Relaxed point defects in PdSi (Pnma)

Each is one defect in a periodic cell, named by the atoms that it adds and removes. Nearby atoms may have rearranged, and its site needn't be the most stable one. Unless it was free, the lattice is the bulk crystal's, which may come from another functional.

Tl in place of one Si atom (Pd32Si31Tl), relaxed in r2SCAN:
64
Lattice="-5.582 6.9017 -6.1317 5.582 6.9017 -6.1317 0 13.8034 -24.5268" pbc="T T T"
Si 0.978 25.03 -33.288
Pd -2.815 23.267 -32.578
Pd 2.771 23.3 -32.571
Pd -0.017 23.305 -31.842
Si -1.754 21.568 -31.161
Si 3.745 21.568 -31.136
Pd 0.073 21.568 -29.504
Si 4.559 19.809 -28.049
Si -0.961 19.873 -28.014
Si 0.981 18.127 -27.144
Pd -2.72 19.703 -26.363
Pd 2.755 19.838 -26.416
Pd -0.02 16.4 -25.722
Pd 0.012 19.854 -25.682
Si -1.786 18.056 -24.933
Si 3.718 18.058 -24.947
Si -3.76 16.392 -24.091
Si 1.792 16.367 -24.097
Pd -0.042 14.666 -23.449
Pd 0.03 18.12 -23.36
Pd 2.934 14.666 -22.765
Pd -2.771 14.666 -22.632
Si -1.023 16.425 -21.918
Si -4.584 14.666 -21.009
Si 0.978 18.106 -21.025
Tl 1.026 14.666 -20.919
Pd -2.827 16.396 -20.284
Pd -0.121 12.739 -19.465
Pd -0.121 16.593 -19.465
Si 3.772 14.666 -18.862
Si -1.797 14.666 -18.845
Si 1.777 12.92 -17.957
Si -3.761 12.944 -17.936
Pd 0.014 11.148 -17.181
Pd 0.011 14.666 -17.243
Pd -2.775 11.197 -16.503
Pd 2.809 11.222 -16.493
Si -0.961 9.459 -15.751
Si -0.979 12.928 -15.791
Si 0.981 11.206 -14.881
Si 0.968 14.666 -14.908
Pd -2.811 12.934 -14.176
Pd 2.767 12.966 -14.183
Pd -2.72 9.629 -14.1
Pd -0.02 12.932 -13.458
Pd 0.012 9.478 -13.419
Si -1.786 11.276 -12.669
Si 3.718 11.274 -12.683
Si -3.805 9.51 -11.826
Si 1.821 9.487 -11.805
Pd 0.007 7.764 -11.092
Pd 0.03 11.212 -11.096
Pd -2.792 7.764 -10.397
Pd 2.815 7.764 -10.367
Si -0.985 6.047 -9.657
Si -0.985 9.482 -9.657
Si 0.98 7.764 -8.76
Pd -0.017 6.027 -7.315
Si 1.822 6.038 -5.696
Si -3.79 6.064 -5.702
Pd 0.014 4.381 -4.918
Pd -2.775 4.332 -4.239
Pd 2.809 4.307 -4.229
Si -0.979 2.601 -3.528
